Relaxed structures: Im-3m Na(110) on Fm-3m SrF2(111)

6 cells of Na(110) on 5 of SrF2(111), with [1-1-1] along [1-21]; the film is strained by −0.4% and −2.4% in the plane and +1.3% along its normal. The learned potential PET-MAD placed the film on the substrate, for up to three pairs of terminations. DFT then relaxed up to 6 Å on each side of the interface, with the rest of the substrate held and the rest of the film rigid, and the same atoms of each slab alone.

The interface (F60Na24Sr30), relaxed in r2SCAN+rVV10:
114
Lattice="0 7.0715 0 -10.2068 -3.5358 0 0 0 43.2" pbc="T T F"
F -10.202 -3.534 6.764
F -8.161 0.002 6.764
F -4.078 0.002 6.764
F -6.12 3.538 6.764
F -2.037 3.538 6.764
Sr -8.164 -2.358 7.58
Sr -10.205 1.178 7.58
Sr -6.122 1.178 7.58
Sr -2.039 1.178 7.58
Sr -4.081 4.714 7.58
F -10.203 -1.179 8.418
F -6.12 -1.179 8.418
F -8.162 2.357 8.418
F -4.079 2.357 8.418
F -2.038 5.893 8.418
F -8.164 -2.356 10.056
F -10.205 1.18 10.056
F -6.123 1.18 10.056
F -2.04 1.18 10.056
F -4.081 4.716 10.056
Sr -6.126 -1.178 10.896
Sr -8.168 2.357 10.896
Sr -4.085 2.357 10.896
Sr -0.002 2.357 10.896
Sr -2.043 5.893 10.896
F -8.165 0 11.732
F -4.083 0 11.732
F 0 0 11.732
F -6.124 3.536 11.732
F -2.041 3.536 11.732
F -6.124 -1.179 13.399
F -8.165 2.357 13.399
F -4.083 2.357 13.399
F 0 2.357 13.399
F -2.041 5.893 13.399
Sr -8.165 0 14.232
Sr -4.083 0 14.232
Sr 0 0 14.232
Sr -6.124 3.536 14.232
Sr -2.041 3.536 14.232
F -8.165 -2.357 15.066
F -6.124 1.179 15.066
F -2.041 1.179 15.066
F -4.083 4.714 15.066
F 0 4.714 15.066
F -8.165 0 16.733
F -4.083 0 16.733
F 0 0 16.733
F -6.124 3.536 16.733
F -2.041 3.536 16.733
Sr -8.165 -2.357 17.566
Sr -6.124 1.179 17.566
Sr -2.041 1.179 17.566
Sr -4.083 4.714 17.566
Sr 0 4.714 17.566
F -6.124 -1.179 18.399
F -8.165 2.357 18.399
F -4.083 2.357 18.399
F 0 2.357 18.399
F -2.041 5.893 18.399
F -8.165 -2.357 20.066
F -6.124 1.179 20.066
F -2.041 1.179 20.066
F -4.083 4.714 20.066
F 0 4.714 20.066
Sr -10.206 -1.177 20.885
Sr -6.114 -1.175 20.904
Sr -4.082 2.345 20.903
Sr -8.167 2.357 20.884
Sr -2.052 5.898 20.902
F -8.161 -0.003 21.727
F -0.004 0 21.725
F -6.12 3.534 21.727
F -2.046 3.539 21.731
F -4.082 -0.004 21.766
F -10.201 -1.172 23.359
F -6.109 -1.175 23.395
F -4.08 2.321 23.394
F -8.172 2.355 23.357
F -2.056 5.909 23.396
Sr -10.195 -3.53 24.197
Sr -8.181 -0.002 24.203
Sr -6.128 3.523 24.19
Sr -2.039 3.542 24.2
Sr -4.079 -0.01 24.312
F -8.145 -2.353 25.043
F -0.013 4.739 25.048
F -6.185 1.183 25.075
F -1.961 1.219 25.084
F -4.091 4.624 25.075
Na -7.892 -2.308 27.376
Na -6.676 1.202 27.403
Na -1.28 1.568 27.394
Na -4.151 3.786 27.376
Na -0.179 4.976 27.396
Na -3.767 -0.245 28.308
Na -8.992 -0.456 30.299
Na -8.809 3.01 30.343
Na -2.176 4.197 30.387
Na -5.736 -1.69 30.528
Na -5.36 1.925 30.557
Na -1.851 0.685 30.765
Na -3.759 -0.491 33.501
Na -7.161 0.688 33.501
Na -0.357 1.866 33.501
Na -3.759 3.045 33.501
Na -7.161 4.223 33.501
Na -0.357 5.402 33.501
Na -5.46 -1.665 36.493
Na -8.862 -0.487 36.493
Na -2.057 0.692 36.493
Na -5.46 1.87 36.493
Na -8.862 3.049 36.493
Na -2.057 4.228 36.493

The strained slab of Im-3m Na(110) alone (Na24), relaxed in r2SCAN+rVV10:
24
Lattice="0 7.0715 0 -10.2068 -3.5358 0 0 0 22.4" pbc="T T F"
Na -3.779 -0.496 6.774
Na -7.188 0.675 6.772
Na -0.36 1.869 6.769
Na -3.773 3.038 6.78
Na -7.174 4.217 6.796
Na -0.387 5.404 6.756
Na -5.467 -1.7 9.713
Na -8.861 -0.515 9.729
Na -2.052 0.688 9.714
Na -5.456 1.837 9.71
Na -8.864 3.022 9.723
Na -2.049 4.215 9.724
Na -3.768 -0.504 12.737
Na -7.17 0.674 12.737
Na -0.366 1.853 12.737
Na -3.768 3.031 12.737
Na -7.17 4.21 12.737
Na -0.366 5.388 12.737
Na -5.469 -1.679 15.729
Na -8.871 -0.5 15.729
Na -2.067 0.678 15.729
Na -5.469 1.857 15.729
Na -8.871 3.035 15.729
Na -2.067 4.214 15.729
